Relaxed point defects in Li6ZnGe3Te2S8 (C2)

Each is one defect in a periodic cell, named by the atoms that it adds and removes. Nearby atoms may have rearranged, and its site needn't be the most stable one. Unless it was free, the lattice is the bulk crystal's, which may come from another functional.

Li in place of one Te atom (Ge9Li19S24Te5Zn3, charge +3), loosely relaxed in r2SCAN+rVV10:
60
Lattice="6.2108 -8.3797 0.0035 6.2108 8.3797 0.0035 -0.3822 0 12.3607" pbc="T T T"
Ge 6.252 -2.946 0.025
S 1.823 -1.397 0.609
S 8.043 1.454 0.58
S 7.895 -4.253 0.701
Li 8.861 3.685 0.94
Li 9.685 -2.63 1.214
Li 3.425 0.362 1.243
Te 5.625 -1.276 1.946
Te 5.596 4.126 1.934
Li 5.445 -5.05 1.958
Li 7.765 0.335 2.638
Li 7.649 5.762 2.679
Li 8.43 -4.75 2.93
S 3.241 -4.15 3.2
S 9.325 -1.377 3.322
S 3.084 1.489 3.303
Ge 4.895 -2.863 3.906
Ge 4.905 2.536 3.934
S 6.563 -4.326 4.337
Ge 10.958 -0.497 4.359
S 6.644 1.288 4.497
S 6.652 6.901 4.52
Li 8.493 2.777 4.918
Li 2.409 -0.049 4.973
Li 8.447 -2.913 5.104
S 10.46 1.296 5.427
S 4.23 -1.544 5.545
S 4.212 4.035 5.465
Zn 6.084 -5.736 6.197
Zn 6.004 -0.165 6.244
Zn 5.976 5.318 6.272
S 1.617 1.252 6.79
S 7.791 4.042 6.835
S 7.775 -1.546 6.887
Li 3.482 -2.935 7.364
Li 9.626 -0.048 7.399
Li 3.48 2.727 7.387
S 5.426 -4.293 7.917
S 5.4 1.352 7.917
S 5.364 6.937 7.869
Ge 0.976 -0.226 8.328
Ge 7.159 2.609 8.439
Ge 7.164 -3.003 8.482
S 2.711 -1.361 8.997
S 8.958 1.518 9.018
S 8.918 -4.149 9.092
Li 4.308 0.241 9.701
Li 4.319 5.819 9.73
Li 4.326 -5.305 9.787
Te 6.506 -6.999 10.332
Te 6.464 -1.374 10.426
Te 6.476 4.184 10.439
Li 2.561 -2.563 11.063
Li 8.625 0.395 11.055
Li 2.435 3.101 11.181
S 4.019 1.386 11.733
S 10.244 -1.274 11.826
S 4.15 -4.264 11.934
Ge 6.029 7.819 11.879
Ge 5.811 2.47 12.322

Li in place of one Te atom (Ge9Li19S24Te5Zn3, charge -1), loosely relaxed in r2SCAN+rVV10:
60
Lattice="6.2108 -8.3797 0.0035 6.2108 8.3797 0.0035 -0.3822 0 12.3607" pbc="T T T"
Ge 6.146 -3.107 0.006
Ge 6.154 2.532 0.007
Ge 6.202 -8.213 0.35
S 1.71 -1.335 0.637
S 7.93 1.395 0.64
S 7.881 -4.31 0.675
Li 9.511 -2.331 1.102
Li 9.443 3.181 1.149
Li 3.366 0.228 1.231
Te 5.541 -1.421 1.906
Te 5.541 4.221 1.928
Li 6.837 -6.103 2.23
Li 7.732 5.847 2.64
Li 7.704 0.114 2.654
Li 8.76 -4.156 2.99
S 2.984 1.579 3.217
S 3.13 -4.202 3.285
S 9.286 -1.49 3.323
Ge 11.164 -0.073 3.592
Ge 4.885 -3.027 3.854
Ge 4.84 2.598 3.876
S 6.633 -4.373 4.307
S 6.552 1.291 4.43
S 6.601 6.838 4.44
Li 2.288 -0.144 4.87
Li 8.581 2.646 5.019
Li 8.492 -2.761 5.163
S 4.229 -1.579 5.443
S 10.398 1.187 5.502
S 4.176 4.016 5.48
Zn 5.953 -5.869 6.114
Zn 5.984 5.448 6.146
Zn 5.924 -0.149 6.206
S 1.598 1.22 6.731
S 7.714 4 6.839
S 7.719 -1.458 6.927
Li 3.41 -2.912 7.311
Li 9.711 -0.048 7.387
Li 3.391 2.713 7.386
S 5.406 -4.246 7.795
S 5.334 1.34 7.933
S 5.4 6.896 7.914
Ge 0.946 -0.164 8.396
Ge 7.126 -2.99 8.455
Ge 7.108 2.611 8.479
S 8.965 -4.022 9.043
S 2.713 -1.358 8.975
S 8.868 1.469 9.092
Li 4.419 -5.403 9.656
Li 4.305 0.193 9.765
Li 4.313 6.031 9.875
Te 6.505 -6.996 10.326
Te 6.391 4.211 10.448
Te 6.457 -1.439 10.473
Li 2.346 3.06 11.047
Li 2.333 -2.407 11.132
Li 8.635 0.329 11.167
S 3.989 -4.198 11.7
S 3.983 1.42 11.772
S 10.316 -1.14 11.897

Li in place of one Te atom (Ge9Li19S24Te5Zn3, charge +2, atomic moments summing to 0.6 μB), loosely relaxed in r2SCAN+rVV10:
60
Lattice="6.2108 -8.3797 0.0035 6.2108 8.3797 0.0035 -0.3822 0 12.3607" pbc="T T T"
Ge 6.259 8.127 0.051
S 1.814 -1.473 0.61
S 8.033 1.506 0.585
S 7.861 -4.28 0.65
Li 8.838 3.769 0.902
Li 9.632 -2.605 1.151
Li 3.383 0.255 1.241
Li 5.506 -5.125 1.819
Te 5.653 -1.288 1.927
Te 5.569 4.147 1.934
Li 7.782 0.342 2.621
Li 7.689 5.785 2.666
Li 8.431 -4.788 2.866
S 3.262 -4.184 3.175
S 9.339 -1.369 3.315
S 3.098 1.466 3.298
Ge 4.917 -2.899 3.865
Ge 4.907 2.542 3.913
S 6.594 -4.348 4.31
Ge 10.979 -0.49 4.348
S 6.65 1.29 4.478
S 6.67 6.895 4.526
Li 8.514 2.764 4.914
Li 2.412 -0.039 5.003
Li 8.472 -2.925 5.082
S 10.483 1.297 5.434
S 4.246 -1.565 5.502
S 4.229 4.023 5.473
Zn 6.118 -5.741 6.196
Zn 6.003 -0.167 6.221
Zn 5.991 5.317 6.295
S 1.617 1.243 6.835
S 7.798 4.013 6.845
S 7.784 -1.538 6.855
Li 3.478 -2.927 7.345
Li 9.638 -0.047 7.415
Li 3.477 2.724 7.396
S 5.435 -4.265 7.877
S 5.402 1.334 7.914
S 5.371 6.933 7.867
Ge 0.948 -0.204 8.427
Ge 7.177 -2.99 8.461
Ge 7.161 2.592 8.469
S 2.718 -1.369 8.973
S 8.954 -4.097 9.069
S 8.953 1.495 9.06
Li 4.286 0.239 9.709
Li 4.408 -5.357 9.759
Li 4.335 5.898 9.762
Te 6.492 -7.045 10.412
Te 6.462 -1.36 10.405
Te 6.439 4.201 10.423
Li 2.479 -2.511 11.047
Li 8.667 0.339 11.13
Li 2.384 3.057 11.101
S 10.253 -1.324 11.827
S 3.997 1.383 11.756
S 4.117 -4.242 11.875
Ge 5.844 -2.952 12.343
Ge 5.786 2.489 12.319

Li in place of one Ge atom (Ge8Li19S24Te6Zn3, charge -3), loosely relaxed in r2SCAN+rVV10:
60
Lattice="6.2108 -8.3797 0.0035 6.2108 8.3797 0.0035 -0.3822 0 12.3607" pbc="T T T"
Ge 6.212 2.492 0.003
Ge 6.209 8.277 0.006
S 8.207 -4.353 0.625
S 1.783 -1.238 0.592
S 7.971 1.377 0.639
Li 9.517 -2.554 1.159
Li 9.519 3.164 1.246
Li 3.503 0.342 1.331
Te 5.552 -1.467 1.886
Te 5.641 4.204 1.926
Te 5.586 -6.841 1.954
Li 7.79 -5.262 2.616
Li 7.515 0.172 2.637
Li 7.737 5.885 2.591
S 9.338 -1.26 3.259
S 3.089 -4.052 3.403
S 3.142 1.516 3.426
Ge 11.094 -0.091 3.845
Ge 4.885 -2.847 3.875
Ge 4.918 2.678 3.919
S 6.638 6.992 4.428
S 6.617 -4.204 4.451
S 6.681 1.429 4.503
Li 8.548 -2.818 4.909
Li 2.39 -0.065 5.049
Li 8.607 2.789 5.052
S 10.479 1.295 5.515
S 4.268 4.155 5.492
S 4.244 -1.499 5.601
Zn 6.018 -5.646 6.185
Zn 6.02 -0.107 6.183
Zn 6.018 5.55 6.186
S 7.795 -1.499 6.768
S 1.56 1.298 6.851
S 7.769 4.155 6.872
Li 9.648 -0.063 7.319
Li 3.432 2.79 7.313
Li 3.49 -2.819 7.458
S 5.423 -4.198 7.917
S 5.359 1.432 7.862
S 5.398 6.993 7.94
Ge 7.121 2.68 8.446
Ge 7.153 -2.842 8.498
Ge 0.943 -0.089 8.518
S 8.899 1.522 8.941
S 8.949 -4.05 8.961
S 2.702 -1.255 9.104
Li 4.528 0.172 9.724
Li 4.254 -5.259 9.752
Li 4.3 5.884 9.775
Te 6.455 -6.846 10.418
Te 6.396 4.204 10.442
Te 6.492 -1.468 10.472
Li 8.535 0.343 11.031
Li 2.523 3.156 11.115
Li 2.52 -2.544 11.199
S 3.825 -4.341 11.735
S 4.074 1.373 11.725
S 10.254 -1.235 11.77
Li 5.828 -3.429 12.361

Li in place of one Ge atom (Ge8Li19S24Te6Zn3, charge -2, atomic moments summing to 0.6 μB), loosely relaxed in r2SCAN+rVV10:
60
Lattice="6.2108 -8.3797 0.0035 6.2108 8.3797 0.0035 -0.3822 0 12.3607" pbc="T T T"
Ge 6.212 2.503 0.007
Li 6.193 -3.597 0.06
S 8.313 -4.197 0.575
S 1.778 -1.235 0.6
S 7.993 1.402 0.623
Li 9.656 -2.455 1.216
Li 3.532 0.286 1.327
Li 9.517 3.191 1.293
Te 5.577 -6.838 1.943
Te 5.541 -1.545 1.873
Te 5.663 4.23 1.929
Li 7.765 -5.192 2.57
Li 7.504 0.157 2.597
Li 7.75 5.903 2.605
S 9.33 -1.242 3.283
S 3.116 1.548 3.348
S 3.074 -4.057 3.433
Ge 4.87 -2.861 3.904
Ge 11.086 -0.089 3.884
Ge 4.907 2.672 3.9
S 6.626 6.991 4.434
S 6.622 -4.194 4.454
S 6.652 1.396 4.471
Li 8.558 -2.816 4.937
Li 2.383 -0.04 4.995
Li 8.574 2.757 5.05
S 10.474 1.308 5.533
S 4.265 4.129 5.489
S 4.234 -1.482 5.589
Zn 6.03 -5.655 6.174
Zn 6.016 -0.107 6.183
Zn 6.018 5.522 6.186
S 7.798 -1.482 6.79
S 1.572 1.299 6.831
S 7.769 4.122 6.882
Li 3.469 2.748 7.31
Li 3.477 -2.822 7.433
Li 9.657 -0.041 7.362
S 5.418 -4.202 7.895
S 5.384 1.384 7.907
S 5.41 6.992 7.934
Ge 7.168 -2.881 8.459
Ge 0.953 -0.091 8.483
Ge 7.127 2.667 8.472
S 8.97 -4.063 8.924
S 8.906 1.526 9.019
S 2.705 -1.252 9.086
Li 4.279 -5.223 9.76
Li 4.532 0.135 9.775
Li 4.287 5.9 9.757
Te 6.465 -6.837 10.417
Te 6.367 4.226 10.443
Te 6.494 -1.588 10.521
Li 2.374 -2.468 11.146
Li 8.503 0.28 11.054
Li 2.548 3.157 11.053
S 3.744 -4.211 11.732
S 4.065 1.377 11.749
S 10.263 -1.235 11.761
Ge 5.83 8.273 12.36

Zn in place of one S atom (Ge9Li18S23Te6Zn4, charge +2), loosely relaxed in r2SCAN+rVV10:
60
Lattice="6.2108 -8.3797 0.0035 6.2108 8.3797 0.0035 -0.3822 0 12.3607" pbc="T T T"
Ge 6.216 -2.996 0.144
S 1.421 -1.312 0.583
S 8.039 -4.078 0.656
Li 3.233 0.304 1.229
Li 9.833 -2.568 1.281
Li 9.617 3.463 1.439
Te 5.914 3.872 1.86
Te 5.446 -6.797 1.992
Te 5.537 -1.26 1.974
Li 7.72 -5.263 2.699
Li 7.6 5.991 2.714
Li 7.724 0.189 2.76
S 9.414 -1.32 3.313
S 3.129 1.491 3.339
S 3.099 -3.854 3.474
Ge 11.112 -0.102 3.949
Ge 4.944 2.579 3.906
Ge 4.928 -2.794 4.038
S 6.683 -4.087 4.523
S 6.711 1.353 4.552
S 6.634 7.041 4.595
Li 8.526 2.871 5.023
Li 8.64 -2.764 5.065
Li 2.394 0.031 5.089
S 10.458 1.45 5.441
S 4.283 4.075 5.456
S 4.3 -1.393 5.652
Zn 6.05 -5.636 6.168
Zn 6.059 -0.045 6.29
Zn 5.964 5.477 6.252
S 1.539 1.354 6.936
S 7.829 -1.429 7.007
S 7.771 4.1 6.963
Li 9.77 0.196 7.232
Li 3.424 -2.771 7.413
Li 3.452 2.863 7.393
S 5.362 -4.194 7.934
S 5.361 1.434 7.972
S 5.257 6.998 8.023
Ge 7.101 -2.958 8.495
Ge 0.835 -0.085 8.507
Ge 7.076 2.708 8.55
S 2.552 -1.295 9.083
S 8.957 -3.925 9.16
Li 9.059 -1.105 9.231
S 8.829 1.456 9.259
Li 4.11 0.354 9.675
Li 4.274 -5.24 9.826
Li 4.633 5.72 10.027
Te 6.231 -1.364 10.441
Te 6.416 -6.814 10.453
Te 6.59 4.097 10.665
Li 2.407 -2.3 11.232
Li 2.498 3.128 11.199
Zn 8.047 0.507 11.311
S 9.866 -1.011 11.745
S 4.037 1.349 11.777
S 4.008 -4.046 11.857
Ge 6.098 2.013 12.289
Ge 11.816 0.003 12.365

Zn in place of one S atom (Ge9Li18S23Te6Zn4, charge +4), loosely relaxed in r2SCAN+rVV10:
60
Lattice="6.2108 -8.3797 0.0035 6.2108 8.3797 0.0035 -0.3822 0 12.3607" pbc="T T T"
Ge 6.316 -3.09 0.074
S 1.923 -1.272 0.522
S 8.089 -4.221 0.678
Li 2.57 1.138 1.128
Li 9.772 -2.593 1.329
Li 3.856 -5.137 1.473
Te 5.54 -1.32 1.826
Te 5.772 -7.017 2
Te 5.93 4.125 1.975
Li 1.883 -2.258 2.668
Li 7.865 -5.188 2.845
Li 7.718 0.104 2.75
S 9.443 -1.339 3.307
S 3.252 1.48 3.34
S 3.17 -4.061 3.409
Ge 4.917 -2.921 4.025
Ge 11.199 -0.216 3.965
Ge 4.999 2.59 3.991
S 6.74 6.877 4.439
S 6.705 -4.129 4.535
S 6.813 1.399 4.458
Li 2.398 -0.027 5.038
Li 8.676 -2.784 5.059
Li 8.752 2.722 5.082
S 4.314 -1.433 5.547
S 4.369 4.103 5.487
S 10.613 1.237 5.552
Zn 6.144 -0.134 6.105
Zn 6.145 -5.751 6.229
Zn 6.173 5.407 6.164
S 7.888 -1.42 6.89
S 7.954 4.108 6.9
S 1.725 1.238 6.968
Li 3.531 2.846 7.35
Li 9.842 -0.033 7.443
Li 3.594 -2.753 7.47
S 5.472 1.401 7.741
S 5.466 -4.199 7.888
S 5.595 6.859 7.959
Ge 7.235 2.576 8.328
Ge 7.171 -2.883 8.392
Ge 1.036 -0.165 8.557
S 8.941 -3.98 9.032
S 8.971 1.536 9.13
S 2.824 -1.291 9.377
Li 4.337 0.52 9.493
Li 4.321 -5.188 9.689
Li 4.213 6.064 9.685
Te 6.281 4.182 10.267
Te 6.363 -6.936 10.406
Te 6.412 -1.346 10.523
Li 8.714 0.151 10.995
Li 2.137 3.286 10.957
Li 2.177 -2.916 11.143
S 3.736 1.546 11.624
S 4.108 -4.177 11.809
S 10.282 -1.412 11.843
Zn 3.591 -0.82 11.77
Ge 5.407 2.833 12.2
Ge 5.823 8.163 12.326

Zn in place of one S atom (Ge9Li18S23Te6Zn4, charge -2), loosely relaxed in r2SCAN+rVV10:
60
Lattice="6.2108 -8.3797 0.0035 6.2108 8.3797 0.0035 -0.3822 0 12.3607" pbc="T T T"
Ge 6.234 -2.772 0.045
Ge 5.961 2.203 0.09
Ge 6.313 8.028 0.099
Zn 8.019 0.672 0.516
S 7.947 -4.031 0.599
S 1.888 -1.438 0.726
Li 9.674 2.95 1.037
Li 9.46 -2.314 1.319
Li 3.514 0.285 1.252
Te 6.038 -0.878 1.768
Te 5.328 4.202 1.883
Te 5.69 -6.991 1.953
Li 7.74 -5.273 2.637
Li 7.581 5.503 2.62
Li 8.587 1.23 3.134
S 9.03 3.711 3.19
S 3.076 1.472 3.342
S 9.284 -1.102 3.373
Ge 4.705 -3.099 3.523
Ge 4.821 2.682 3.892
Ge 11.169 -0.171 3.968
S 6.571 -4.306 4.431
S 6.546 1.358 4.459
S 6.672 6.887 4.479
Li 8.435 -2.856 4.884
Li 2.388 -0.083 5.028
Li 8.436 2.763 5.222
S 4.126 -1.643 5.42
S 10.495 1.28 5.548
S 4.159 4.108 5.52
Zn 5.818 -0.227 6.053
Zn 6.042 -5.659 6.179
Zn 5.928 5.457 6.202
S 7.714 -1.477 6.74
S 1.543 1.269 6.895
S 7.695 4.14 6.945
Li 3.45 -2.813 7.34
Li 9.611 -0.075 7.3
Li 3.436 2.753 7.389
S 5.358 1.338 7.864
S 5.328 6.972 7.918
S 5.408 -4.186 7.954
Ge 7.15 -2.854 8.402
Ge 0.89 -0.157 8.485
Ge 7.085 2.62 8.493
S 8.979 1.566 8.91
S 8.904 -4.015 9.017
S 2.638 -1.329 9.076
Li 4.273 0.268 9.731
Li 4.274 -5.185 9.803
Li 4.501 5.714 9.751
Te 6.552 -1.23 10.384
Te 6.31 -7.017 10.482
Te 6.456 4.044 10.536
Li 9.134 0.189 10.833
Li 2.302 -2.499 11.127
Li 2.218 3.242 11.058
S 3.622 1.488 11.61
S 4.064 -3.942 11.815
S 10.415 -1.553 11.836

Zn in place of one S atom (Ge9Li18S23Te6Zn4, charge -4), loosely relaxed in r2SCAN+rVV10:
60
Lattice="6.2108 -8.3797 0.0035 6.2108 8.3797 0.0035 -0.3822 0 12.3607" pbc="T T T"
Ge 6.196 2.539 0.078
S 1.713 -1.329 0.506
S 7.814 -4.216 0.593
S 8.055 1.508 0.609
Li 9.684 -2.736 0.862
Li 3.308 0.34 1.285
Li 9.635 3.135 1.431
Te 5.432 -7.105 1.938
Te 5.473 4.124 1.917
Te 5.652 -1.204 1.958
Li 7.591 5.764 2.49
Li 8.029 0.092 2.559
Li 7.441 -5.246 2.715
S 9.406 -1.783 2.933
S 2.786 1.521 3.248
S 3.23 -3.833 3.391
Ge 10.939 -0.469 3.908
Ge 5.043 -2.742 3.992
Ge 4.804 2.332 4.058
S 7.741 1.434 4.432
S 6.684 6.76 4.391
S 6.573 -4.168 4.662
Li 2.292 -0.067 4.929
Li 8.597 -2.731 4.974
Li 8.816 3.271 5.222
Zn 9.755 0.89 5.537
S 4.114 4.111 5.538
S 4.611 -1.199 5.57
Zn 6.668 0.109 6.003
Zn 5.905 5.406 6.106
Zn 5.27 -5.959 6.352
S 8.613 -0.961 6.607
S 1.367 1.319 6.743
S 7.779 4.306 7.027
Li 3.391 2.711 7.311
Li 3.642 -2.668 7.387
S 5.56 1.413 7.74
S 5.491 6.958 7.927
Li 9.976 0.176 8.039
S 5.149 -4.376 8.054
Ge 7.161 -3.106 8.108
Ge 0.986 -0.084 8.401
Ge 7.133 2.773 8.516
S 2.806 -1.127 9.047
S 8.874 -4.326 9.108
S 8.809 1.66 9.36
Li 4.215 5.733 9.571
Li 4.554 0.351 9.665
Li 4.271 -5.224 9.981
Te 6.467 -1.491 10.313
Te 6.421 -6.918 10.425
Te 6.342 4.259 10.497
Li 2.338 -2.413 11.018
Li 8.394 0.22 11.175
Li 2.391 3.024 11.175
S 10.184 -1.305 11.539
S 4.074 1.361 11.752
S 3.891 -3.981 11.933
Ge 5.774 -2.908 12.34
Ge 5.731 8.172 12.301

Zn in place of one S atom (Ge9Li18S23Te6Zn4, charge +3, atomic moments summing to 0.6 μB), loosely relaxed in r2SCAN+rVV10:
60
Lattice="6.2108 -8.3797 0.0035 6.2108 8.3797 0.0035 -0.3822 0 12.3607" pbc="T T T"
Ge 6.27 -2.978 0.026
Ge 6.172 2.218 0.01
S 1.833 -1.362 0.546
S 8.035 -4.104 0.655
Li 9.751 -2.537 1.314
Li 2.707 0.961 1.273
Li 3.855 -5.097 1.442
Te 5.462 -1.276 1.845
Te 5.75 4.041 1.859
Te 5.777 -6.979 1.99
Li 7.75 5.829 2.635
Li 7.686 0.133 2.714
Li 7.842 -5.147 2.776
S 9.443 -1.287 3.299
S 3.162 -4.053 3.393
S 3.181 1.558 3.459
Ge 4.901 -2.884 3.992
Ge 11.201 -0.166 3.969
Ge 4.997 2.66 3.967
S 6.797 1.427 4.436
S 6.688 -4.112 4.491
S 6.748 6.945 4.461
Li 8.68 -2.79 5.015
Li 2.416 -0.037 5.052
Li 8.719 2.759 5.093
S 4.388 4.159 5.497
S 4.327 -1.425 5.559
S 10.609 1.288 5.554
Zn 6.159 -0.099 6.099
Zn 6.154 -5.705 6.213
Zn 6.18 5.46 6.186
S 7.912 -1.421 6.846
S 7.949 4.139 6.928
S 1.724 1.27 6.961
Li 3.574 2.855 7.332
Li 9.83 -0.027 7.427
Li 3.625 -2.78 7.455
S 5.506 1.411 7.753
S 5.519 -4.185 7.911
S 5.56 6.917 7.968
Ge 7.237 -2.862 8.392
Ge 7.253 2.619 8.394
Ge 1.006 -0.122 8.544
S 8.996 -3.982 9.031
S 9.021 1.534 9.095
S 2.781 -1.304 9.33
Li 4.341 0.518 9.503
Li 4.383 -5.217 9.702
Li 4.396 5.931 9.745
Te 6.427 -1.295 10.437
Te 6.455 -6.902 10.453
Te 6.295 3.947 10.451
Li 8.708 0.191 10.974
Li 2.127 -2.97 11.067
Li 2.339 3.366 11.053
Zn 3.287 -0.734 11.635
S 3.732 1.491 11.68
S 4.095 -4.122 11.771
S 10.272 -1.383 11.811
Ge 5.81 8.179 12.331

Zn in place of one Te atom (Ge9Li18S24Te5Zn4, charge +2), loosely relaxed in r2SCAN+rVV10:
60
Lattice="6.2108 -8.3797 0.0035 6.2108 8.3797 0.0035 -0.3822 0 12.3607" pbc="T T T"
Ge 6.214 -2.959 0.048
Ge 6.217 -8.327 0.061
Zn 6.081 -5.971 0.56
S 7.874 -4.364 0.59
S 1.741 -1.207 0.632
S 7.999 1.443 0.595
Li 3.454 0.303 1.234
Li 9.78 -2.483 1.25
Li 9.151 3.399 1.281
Te 5.608 4.177 1.94
Te 5.636 -1.357 1.979
Li 7.739 0.337 2.645
Li 7.639 5.93 2.577
Li 8.167 -4.935 2.858
S 3.119 1.476 3.259
S 3.045 -4.006 3.39
S 9.328 -1.311 3.366
Ge 4.868 -2.932 3.942
Ge 4.895 2.583 3.903
S 6.58 -4.286 4.421
Ge 10.974 -0.438 4.395
S 6.626 1.314 4.48
S 6.638 6.903 4.514
Li 2.422 -0.067 4.917
Li 8.486 2.744 4.976
Li 8.47 -2.888 5.107
S 4.262 -1.503 5.536
S 10.471 1.332 5.503
S 4.207 4.029 5.478
Zn 6.129 -5.733 6.227
Zn 6.008 -0.131 6.242
Zn 5.992 5.289 6.261
S 1.656 1.226 6.742
S 7.793 -1.482 6.892
S 7.796 4.012 6.872
Li 3.486 -2.914 7.319
Li 3.475 2.73 7.402
Li 9.662 -0.023 7.468
S 5.383 6.903 7.836
S 5.441 -4.233 7.886
S 5.4 1.353 7.948
Ge 0.997 -0.258 8.296
Ge 7.185 -2.965 8.461
Ge 7.147 2.624 8.507
S 8.997 -4.019 9.049
S 2.738 -1.396 8.975
S 8.924 1.508 9.109
Li 4.396 -5.345 9.714
Li 4.261 0.254 9.72
Li 4.345 6.002 9.835
Te 6.532 -7.025 10.19
Te 6.409 -1.396 10.44
Te 6.417 4.227 10.453
Li 2.433 3.025 10.98
Li 2.239 -2.363 11.102
Li 8.592 0.318 11.129
S 4.024 1.415 11.758
S 10.273 -1.166 11.882
S 4.172 -4.4 11.977
Ge 5.808 2.529 12.341

Zn in place of one Te atom (Ge9Li18S24Te5Zn4, charge +4), loosely relaxed in r2SCAN+rVV10:
60
Lattice="6.2108 -8.3797 0.0035 6.2108 8.3797 0.0035 -0.3822 0 12.3607" pbc="T T T"
Ge 6.147 -2.923 0.077
Ge 6.254 2.466 0.059
Ge 12.115 0.057 0.246
S 7.736 -4.444 0.519
S 1.567 -0.944 0.645
S 8.051 1.353 0.638
Li 9.703 -2.648 1.301
Li 3.447 0.394 1.283
Li 9.355 3.169 1.425
Te 5.597 -1.352 2.044
Te 5.621 4.134 1.956
Li 7.643 5.895 2.485
Li 7.768 -5.283 2.744
Li 7.741 0.297 2.705
S 9.348 -1.355 3.344
S 3.125 1.48 3.319
S 3.016 -4.005 3.412
Ge 4.843 -2.973 3.989
Ge 4.899 2.592 3.951
Ge 11 -0.532 4.395
S 6.601 -4.26 4.478
S 6.634 1.311 4.512
S 6.673 6.818 4.496
Li 2.514 -0.233 4.815
Li 8.547 -2.951 5.049
Li 8.481 2.755 5.014
S 10.498 1.297 5.423
S 4.259 4.039 5.534
S 4.312 -1.582 5.649
Zn 6.209 -5.91 6.008
Zn 6.039 -0.144 6.247
Zn 6.048 5.277 6.284
S 1.785 1.172 6.565
S 7.803 -1.57 6.867
S 7.85 4.008 6.958
Li 3.193 -2.642 7.418
Li 9.616 -0.013 7.392
Li 3.535 2.74 7.404
S 5.38 6.996 7.8
S 5.424 1.328 7.947
Ge 0.954 -0.136 8.148
S 5.85 -4.72 8.196
Ge 7.16 2.567 8.54
Ge 7.447 -2.927 8.576
S 8.963 1.459 9.115
S 3.069 4.45 9.095
S 2.553 -1.194 9.182
Li 3.83 -4.928 9.642
Li 4.25 0.345 9.707
Te 6.681 -6.406 9.753
Li 4.607 6.074 9.852
Te 6.326 -1.432 10.396
Te 6.485 4.144 10.516
Li 8.489 0.251 11.098
Li 2.813 3.293 11.144
Li 2.115 -2.328 11.263
S 4.085 1.364 11.791
S 4.001 -4.239 11.946
S 10.172 -1.251 11.89
Zn 5.575 -5.938 12.199

Zn in place of one Te atom (Ge9Li18S24Te5Zn4, charge -2), loosely relaxed in r2SCAN+rVV10:
60
Lattice="6.2108 -8.3797 0.0035 6.2108 8.3797 0.0035 -0.3822 0 12.3607" pbc="T T T"
Ge 6.222 8.165 0.106
S 7.945 -4.103 0.606
S 1.815 -1.436 0.606
S 9.081 1.522 0.953
Li 9.265 3.792 1.079
Li 3.35 0.277 1.176
Li 9.719 -2.512 1.347
Zn 11.071 0.965 1.7
Te 5.639 4.019 1.829
Te 5.667 -1.211 1.936
Li 7.669 -5.284 2.615
Li 7.961 0.312 2.609
Li 7.548 5.884 2.662
S 3.075 1.486 3.281
S 3.123 -3.943 3.353
S 9.402 -1.34 3.463
Ge 4.885 2.639 3.843
Ge 4.903 -2.819 3.905
Ge 11.157 0.017 3.91
S 6.598 -4.201 4.426
S 6.638 1.344 4.408
S 6.651 6.984 4.525
Li 8.596 -2.886 5.029
Li 2.356 -0.037 4.985
Li 8.591 2.749 4.959
S 4.286 -1.431 5.543
S 4.267 4.024 5.503
S 10.415 1.335 5.652
Zn 5.954 -5.65 6.213
Zn 6.057 -0.051 6.188
Zn 6.038 5.442 6.154
S 7.806 -1.467 6.827
S 1.551 1.344 6.798
S 7.786 4.029 6.864
Li 3.435 -2.857 7.301
Li 9.699 -0.058 7.426
Li 3.466 2.736 7.385
S 5.414 -4.118 7.942
S 5.418 1.369 7.927
S 5.395 6.912 7.888
Ge 0.907 -0.123 8.386
Ge 7.182 -2.844 8.47
Ge 7.18 2.638 8.532
S 2.686 -1.291 8.92
S 8.926 -4.036 9.028
S 8.946 1.465 9.095
Li 4.351 -5.308 9.744
Li 4.276 0.245 9.732
Li 4.513 5.729 9.768
Te 6.368 -7.025 10.37
Te 6.566 -1.204 10.461
Te 6.486 4.019 10.573
Li 2.325 -2.403 11.005
Li 2.201 3.172 11.027
Li 8.915 0.323 11.292
S 3.637 1.458 11.613
S 4.078 -3.94 11.662
S 10.366 -1.537 11.772
Ge 5.851 -2.879 12.349
Ge 5.73 1.93 12.332

Zn in place of one Te atom (Ge9Li18S24Te5Zn4, charge -4), loosely relaxed in r2SCAN+rVV10:
60
Lattice="6.2108 -8.3797 0.0035 6.2108 8.3797 0.0035 -0.3822 0 12.3607" pbc="T T T"
Ge 6.228 2.53 0.112
Ge 6.212 -3.16 0.283
S 8.259 -4.259 0.394
S 1.634 -1.518 0.427
S 8.082 1.463 0.659
Li 3.038 0.337 1.117
Li 9.738 -2.535 1.172
Li 9.436 3.397 1.204
Zn 6.316 -7.428 2.145
Te 5.503 3.957 2.121
Te 5.273 -0.738 2.199
Li 7.996 -4.77 2.597
Li 7.539 5.854 2.591
Li 7.696 0.28 2.746
S 2.079 1.406 2.987
S 9.345 -1.314 3.264
S 3.153 -3.891 3.351
Ge 11.112 -0.041 3.79
Ge 4.855 -2.573 3.903
Ge 4.856 2 4.037
S 6.574 -3.995 4.345
S 6.567 6.887 4.506
S 7.045 1.398 4.713
Li 2.257 -0.051 4.841
Li 8.64 -2.795 5.002
Li 8.751 2.928 5.1
S 4.206 4.058 5.442
S 10.507 1.332 5.556
S 4.244 -1.335 5.689
Zn 6.069 -5.641 6.02
Zn 5.889 5.403 6.147
Zn 6.178 -0.079 6.232
S 1.618 1.31 6.741
S 7.872 -1.523 6.886
S 7.78 4.187 6.951
Li 3.487 2.806 7.272
Li 3.521 -2.796 7.435
Li 9.714 -0.003 7.353
S 5.464 -4.211 7.824
S 5.402 1.427 7.904
S 5.419 6.984 7.902
Ge 0.967 -0.099 8.381
Ge 7.201 -2.936 8.501
Ge 7.149 2.685 8.485
S 8.997 -4.099 9.013
S 2.732 -1.24 9.045
S 8.894 1.488 9.043
Li 4.4 -5.367 9.651
Li 4.473 0.22 9.694
Li 4.376 5.876 9.753
Te 6.518 -6.931 10.33
Te 6.404 -1.489 10.466
Te 6.449 4.204 10.492
Li 2.553 2.959 10.987
Li 2.532 -2.589 11.079
Li 8.48 0.294 11.089
S 4.036 -4.361 11.685
S 10.184 -1.247 11.685
S 4.149 1.323 11.741
Ge 11.961 -0.095 12.366
